Relaxed structures from a DFT study of In on C's site in C (Fd-3m)

They can include metastable forms and reference structures, such as a clean host or a free molecule. Learned potentials proposed many of the starting structures, and made any amorphous part.

A periodic cell (C255In, net moment 1 μB), relaxed in r2SCAN:
256
Lattice="-7.1201 7.1201 7.1201 7.1201 -7.1201 7.1201 7.1201 7.1201 -7.1201" pbc="T T T"
C 6.226 6.229 -6.226
C 7.114 5.344 -5.34
C 5.338 7.12 -5.337
C 6.227 4.45 -4.45
C 4.451 6.231 -4.448
C 3.563 3.561 -3.559
C 7.116 3.56 -3.561
C 5.34 5.34 -3.561
C 3.567 7.127 -3.558
C 2.678 2.674 -2.667
C 4.452 4.45 -2.671
C 8.004 4.451 -2.673
C 2.685 6.245 -2.671
C 6.23 6.229 -2.673
C 4.453 8.013 -2.672
C 3.562 1.781 -1.78
C 7.115 1.778 -1.779
C 1.801 3.573 -1.771
C 5.341 3.553 -1.787
C 8.894 3.559 -1.779
C 3.566 5.344 -1.781
C 7.12 5.335 -1.787
C 1.785 7.127 -1.78
C 5.342 7.119 -1.785
C 3.56 8.901 -1.783
C 10.615 1.747 -1.719
C 2.673 0.894 -0.888
C 6.226 0.89 -0.889
C 4.451 2.669 -0.891
C 8.002 2.665 -0.886
C 6.229 4.434 -0.905
C 2.681 4.456 -0.884
C 0.896 6.243 -0.883
C 4.454 6.226 -0.897
C 2.669 8.013 -0.895
C 9.737 0.888 -0.839
C 0.931 2.675 -0.849
C 3.559 0.005 -0.004
C 7.112 0 0.005
C 10.667 -0.009 0.022
C 1.8 1.785 0.021
C 5.339 1.78 0
C 8.872 1.775 0.027
C 0.009 3.573 0.022
C 3.565 3.559 0.004
C 7.118 3.553 -0.004
C 1.784 5.345 0.005
C 5.345 5.313 -0.027
C -0.001 7.127 0.005
C 3.561 7.119 -0.005
C 1.761 8.902 -0.018
C 6.231 6.179 0.838
C 2.629 9.796 0.85
C 2.663 -0.879 0.884
C 6.226 -0.885 0.89
C 9.784 -0.895 0.902
C 0.891 0.894 0.894
C 4.45 0.892 0.89
C 7.994 0.891 0.906
C 11.566 0.887 0.898
C -0.888 2.674 0.898
C 2.681 2.669 0.902
C 6.228 2.667 0.891
C 9.786 2.667 0.897
C 4.453 4.443 0.886
C 8.015 4.438 0.884
C 0.895 4.456 0.902
C -0.891 6.245 0.906
C 2.672 6.232 0.893
C 0.884 8.013 0.89
C 4.457 8.004 0.872
C 0.879 11.576 0.884
C 5.372 7.059 1.716
C 3.52 8.91 1.74
C 3.551 -1.761 1.772
C 7.12 -1.775 1.781
C 10.681 -1.784 1.786
C 1.776 0.005 1.78
C 5.338 0.004 1.78
C 8.895 0.001 1.787
C -0.001 1.781 1.783
C 3.565 1.781 1.786
C 7.112 1.779 1.788
C 10.679 1.779 1.784
C -1.78 3.561 1.784
C 1.783 3.559 1.786
C 5.34 3.556 1.779
C 8.903 3.554 1.781
C -0.002 5.344 1.787
C 3.56 5.335 1.781
C 7.129 5.319 1.768
C -1.779 7.127 1.788
C 1.774 7.119 1.781
C -0.004 8.901 1.78
C -1.782 10.675 1.786
C 1.761 10.688 1.772
C 6.235 -2.652 2.678
C 9.796 -2.666 2.673
C 2.629 -2.63 2.664
C 0.879 -0.88 2.669
C 4.448 -0.881 2.669
C 8.014 -0.883 2.675
C -0.892 0.892 2.671
C 2.67 0.892 2.67
C 6.227 0.893 2.674
C 9.79 0.892 2.673
C -2.668 2.668 2.672
C 0.889 2.669 2.672
C 4.452 2.668 2.672
C 8.009 2.668 2.672
C -0.892 4.45 2.673
C 2.666 4.443 2.673
C 6.232 4.442 2.666
C -2.669 6.231 2.672
C 0.882 6.226 2.675
C 4.45 6.214 2.671
C -0.893 8.013 2.674
C 2.651 8.004 2.678
C -2.669 9.788 2.672
C 0.881 9.792 2.669
C 3.52 -3.52 3.55
C 7.181 -3.495 3.593
C 1.761 -1.762 3.559
C 5.341 -1.768 3.562
C 8.927 -1.753 3.565
C -0.005 0.004 3.558
C 3.56 0.004 3.559
C 7.121 0.005 3.562
C -1.78 1.78 3.56
C 1.78 1.78 3.559
C 5.34 1.78 3.561
C 8.9 1.781 3.561
C -3.555 3.555 3.559
C -0.008 3.553 3.562
C 3.559 3.556 3.561
C 7.12 3.557 3.559
C -1.781 5.34 3.561
C 1.752 5.313 3.565
C 5.338 5.331 3.559
C -3.558 7.12 3.559
C -0.006 7.119 3.562
C 3.495 7.059 3.593
C -1.781 8.9 3.561
C 1.768 8.898 3.562
C 2.669 -0.885 4.447
C 0.89 0.89 4.447
C 4.453 0.893 4.448
C -0.893 2.667 4.448
C 2.67 2.667 4.449
C 6.228 2.669 4.449
C 9.79 2.67 4.448
C -2.67 4.45 4.448
C 0.874 4.434 4.45
C 8.011 4.446 4.446
C -4.447 6.229 4.446
C 6.224 6.22 4.444
C -2.67 8.012 4.449
C -0.893 9.787 4.448
C 4.457 -2.652 4.456
C 8.06 -2.618 4.452
C 6.234 -0.879 4.455
C 8.01 0.894 4.45
C 4.446 4.442 4.453
C -0.894 6.229 4.45
C 2.617 6.179 4.452
C 0.879 8.005 4.455
C 2.651 9.783 4.456
C 6.426 -4.221 4.647
C 4.22 7.813 4.647
C 3.561 -1.775 5.341
C 1.785 0 5.333
C 5.342 0.005 5.341
C 0 1.778 5.335
C 3.567 1.779 5.333
C 7.115 1.782 5.336
C -1.782 3.56 5.337
C 1.775 3.553 5.339
C 5.338 3.557 5.34
C 8.896 3.56 5.335
C -3.561 5.344 5.335
C -0.008 5.335 5.34
C 3.547 5.319 5.349
C 7.117 5.339 5.337
C -1.782 7.124 5.336
C 7.167 -5.306 5.388
C 5.372 -3.495 5.402
C 7.132 -1.756 5.352
C 1.755 7.108 5.352
C 5.305 7.072 5.388
C 6.224 -6.224 6.241
C 4.45 -4.451 6.246
C 2.672 -2.673 6.229
C 0.896 -0.897 6.217
C 4.454 -0.883 6.235
C -0.886 0.885 6.22
C 2.685 0.891 6.215
C 6.23 0.894 6.231
C -2.672 2.672 6.222
C 0.894 2.665 6.223
C 4.451 2.668 6.23
C 7.999 2.671 6.22
C 2.664 4.438 6.236
C 6.226 4.446 6.232
C -4.457 4.456 6.219
C -0.894 4.451 6.225
C -2.672 6.24 6.22
C 0.876 6.223 6.237
C 6.231 -2.618 6.281
C 4.444 6.189 6.271
C 7.117 -7.117 7.121
C 5.338 -5.338 7.13
C 3.56 -3.561 7.125
C 1.784 -1.785 7.116
C 5.345 -1.753 7.148
C 0.012 -0.012 7.096
C 3.566 0.001 7.116
C -1.779 1.778 7.108
C 1.807 1.775 7.093
C 5.34 1.781 7.12
C -3.569 3.568 7.102
C 0 3.559 7.115
C 3.56 3.554 7.124
C 7.114 3.56 7.116
C -5.346 5.345 7.115
C 1.775 5.335 7.125
C 5.334 5.319 7.141
C -1.782 5.358 7.102
C 4.453 -2.666 8.017
C 2.681 -0.895 8.004
C 0.94 0.888 7.958
C 4.452 0.892 8.011
C -0.885 2.662 7.992
C 2.676 2.667 8.006
C 6.227 2.67 8.011
C 0.888 4.447 8.013
C 4.45 4.438 8.022
C -2.676 4.49 7.97
C 0.061 1.747 8.836
C 3.565 -1.784 8.901
C 1.801 -0.009 8.888
C 3.563 1.779 8.9
C -1.791 3.6 8.86
C 1.785 3.559 8.901
C -0.694 0.693 9.561
C -2.888 2.887 9.573
C 2.681 -2.682 9.791
C 0.931 -0.931 9.785
C 2.678 0.887 9.786
C 0.905 2.669 9.791
C 0.047 -0.048 10.646
C 1.8 -1.801 10.675
In -1.763 1.762 10.698
C 1.789 1.782 10.679
C 0.9 0.896 11.564
C 1.781 0.003 12.457
C 0.885 -0.885 13.346

A periodic cell (C255In, charge -1), relaxed in r2SCAN:
256
Lattice="-7.1201 7.1201 7.1201 7.1201 -7.1201 7.1201 7.1201 7.1201 -7.1201" pbc="T T T"
C 6.225 6.227 -6.224
C 7.112 5.344 -5.339
C 5.337 7.12 -5.336
C 6.227 4.45 -4.449
C 4.45 6.23 -4.447
C 3.562 3.56 -3.558
C 7.116 3.56 -3.561
C 5.339 5.34 -3.56
C 3.566 7.127 -3.558
C 2.677 2.673 -2.667
C 4.451 4.45 -2.671
C 8.003 4.453 -2.673
C 2.683 6.244 -2.671
C 6.228 6.23 -2.672
C 4.452 8.013 -2.672
C 3.562 1.781 -1.779
C 7.116 1.778 -1.779
C 1.8 3.57 -1.769
C 5.341 3.553 -1.786
C 8.896 3.558 -1.782
C 3.565 5.344 -1.78
C 7.119 5.335 -1.786
C 1.783 7.126 -1.78
C 5.34 7.12 -1.783
C 3.559 8.901 -1.783
C 10.625 1.746 -1.725
C 2.675 0.893 -0.887
C 6.227 0.891 -0.89
C 4.451 2.669 -0.89
C 8.003 2.666 -0.887
C 6.228 4.436 -0.904
C 2.68 4.455 -0.884
C 0.894 6.241 -0.884
C 4.453 6.227 -0.895
C 2.666 8.014 -0.895
C 9.742 0.89 -0.843
C 0.935 2.67 -0.843
C -0.003 0.002 0.003
C 3.559 0.006 -0.004
C 7.112 0 0.005
C 10.669 -0.011 0.021
C 1.804 1.785 0.025
C 5.339 1.78 0
C 8.874 1.774 0.025
C 0.009 3.57 0.021
C 3.565 3.559 0.005
C 7.119 3.553 -0.004
C 1.784 5.345 0.005
C 5.344 5.315 -0.025
C -0.002 7.126 0.005
C 3.561 7.122 -0.003
C 1.754 8.905 -0.025
C 6.229 6.183 0.844
C 2.622 9.79 0.844
C 2.663 -0.879 0.885
C 6.225 -0.885 0.888
C 9.784 -0.896 0.902
C 0.892 0.893 0.896
C 4.45 0.892 0.891
C 7.995 0.891 0.904
C 11.566 0.887 0.898
C -0.888 2.673 0.898
C 2.683 2.669 0.904
C 6.228 2.667 0.891
C 9.786 2.666 0.896
C 4.453 4.444 0.888
C 8.014 4.439 0.885
C 0.894 4.455 0.902
C -0.892 6.244 0.904
C 2.672 6.233 0.894
C 0.883 8.014 0.888
C 4.451 8.012 0.878
C 0.878 11.575 0.885
C 5.373 7.066 1.726
C 3.505 8.934 1.726
C 3.548 -1.759 1.77
C 7.117 -1.777 1.782
C 10.679 -1.785 1.787
C 1.774 0.006 1.781
C 5.337 0.003 1.78
C 8.894 0 1.787
C -0.001 1.781 1.784
C 3.566 1.782 1.787
C 7.112 1.778 1.787
C 10.679 1.778 1.784
C -1.78 3.56 1.784
C 1.783 3.559 1.787
C 5.34 3.557 1.78
C 8.904 3.553 1.781
C -0.002 5.344 1.787
C 3.561 5.337 1.782
C 7.129 5.319 1.77
C -1.779 7.127 1.787
C 1.776 7.122 1.782
C -0.004 8.901 1.78
C -1.783 10.673 1.787
C 1.758 10.69 1.77
C 6.227 -2.657 2.673
C 9.795 -2.667 2.674
C 2.622 -2.624 2.671
C 0.875 -0.876 2.671
C 4.446 -0.882 2.667
C 8.012 -0.885 2.674
C -0.894 0.893 2.672
C 2.669 0.892 2.671
C 6.226 0.892 2.673
C 9.789 0.891 2.673
C -2.668 2.667 2.672
C 0.889 2.669 2.673
C 4.452 2.668 2.673
C 8.009 2.667 2.671
C -0.892 4.45 2.673
C 2.666 4.444 2.674
C 6.232 4.442 2.667
C -2.669 6.23 2.671
C 0.883 6.227 2.674
C 4.451 6.217 2.673
C -0.893 8.013 2.673
C 2.656 8.012 2.673
C -2.669 9.787 2.673
C 0.881 9.793 2.667
C 3.505 -3.506 3.526
C 7.173 -3.506 3.595
C 1.754 -1.755 3.555
C 5.339 -1.771 3.56
C 8.924 -1.755 3.566
C -0.008 0.007 3.559
C 3.559 0.003 3.559
C 7.119 0.003 3.562
C -1.781 1.78 3.56
C 1.779 1.78 3.56
C 5.339 1.78 3.56
C 8.899 1.78 3.56
C -3.554 3.553 3.559
C -0.008 3.553 3.562
C 3.559 3.556 3.562
C 7.119 3.556 3.559
C -1.781 5.34 3.56
C 1.754 5.315 3.566
C 5.339 5.331 3.56
C -3.558 7.12 3.559
C -0.005 7.12 3.562
C 3.504 7.065 3.595
C -1.781 8.9 3.56
C 1.77 8.9 3.56
In 5.339 8.9 3.561
C 4.451 -2.657 4.448
C 2.666 -0.885 4.447
C 0.889 0.891 4.448
C 4.452 0.892 4.448
C 8.009 0.892 4.45
C -0.894 2.667 4.449
C 2.669 2.667 4.45
C 6.226 2.668 4.448
C 9.789 2.669 4.448
C -2.67 4.45 4.448
C 0.875 4.436 4.45
C 8.012 4.444 4.447
C -4.446 6.227 4.447
C -0.894 6.23 4.45
C 6.227 6.217 4.448
C -2.669 8.013 4.448
C -0.893 9.787 4.448
C 2.656 9.788 4.448
C 8.055 -2.624 4.45
C 6.232 -0.882 4.454
C 4.446 4.442 4.454
C 2.622 6.183 4.45
C 0.881 8.007 4.454
C 6.434 -4.245 4.656
C 4.243 7.804 4.656
C 3.561 -1.777 5.338
C 1.783 0 5.334
C 5.34 0.003 5.341
C -0.001 1.778 5.337
C 3.566 1.778 5.334
C 7.112 1.782 5.334
C -1.783 3.56 5.337
C 1.774 3.553 5.34
C 5.337 3.557 5.341
C 8.894 3.559 5.334
C -3.561 5.344 5.334
C -0.008 5.335 5.34
C 7.117 5.337 5.339
C -5.338 7.122 5.338
C -1.783 7.127 5.334
C 7.173 -5.306 5.395
C 5.373 -3.506 5.395
C 7.129 -1.759 5.351
C 3.548 5.319 5.351
C 1.758 7.11 5.351
C 5.305 7.065 5.395
C 6.227 -6.228 6.243
C 4.451 -4.452 6.243
C 2.672 -2.673 6.227
C 0.894 -0.896 6.219
C 4.453 -0.885 6.233
C -0.888 0.887 6.223
C 2.683 0.891 6.216
C 6.228 0.892 6.23
C -2.674 2.673 6.223
C 0.892 2.666 6.225
C 4.45 2.667 6.23
C 7.995 2.669 6.216
C 2.663 4.439 6.236
C 6.225 4.444 6.233
C -4.457 4.455 6.219
C -0.895 4.453 6.225
C -2.67 6.244 6.216
C 0.878 6.224 6.236
C 6.229 -2.624 6.277
C 4.449 6.183 6.277
C 5.339 -5.34 7.129
C 3.561 -3.562 7.123
C 1.784 -1.785 7.115
C 5.344 -1.755 7.145
C 0.009 -0.011 7.099
C 3.565 0 7.116
C -1.781 1.78 7.112
C 1.804 1.774 7.095
C 5.339 1.78 7.12
C -3.572 3.57 7.099
C -0.003 3.558 7.117
C 3.559 3.553 7.125
C 7.112 3.559 7.116
C -5.346 5.345 7.115
C 1.774 5.335 7.126
C 5.333 5.315 7.146
C -1.787 5.365 7.095
C 4.453 -2.667 8.016
C 2.68 -0.896 8.005
C 0.935 0.89 7.964
C 4.451 0.891 8.011
C -0.893 2.668 7.998
C 2.675 2.666 8.008
C 6.227 2.669 8.011
C 0.886 4.447 8.014
C 4.45 4.436 8.025
C -2.671 4.496 7.964
C 0.053 1.746 8.846
C -1.815 3.614 8.846
C 3.565 -1.785 8.901
C 1.8 -0.011 8.89
C 3.562 1.778 8.9
C 1.782 3.558 8.902
C -0.686 0.684 9.585
C -2.877 2.875 9.585
C 2.683 -2.684 9.791
C 0.935 -0.937 9.791
C 2.677 0.887 9.787
C 0.902 2.668 9.793
C 0.053 -0.055 10.646
C 1.804 -1.805 10.675
C 1.788 1.78 10.681
C 0.902 0.892 11.568
C 0.886 -0.887 13.347
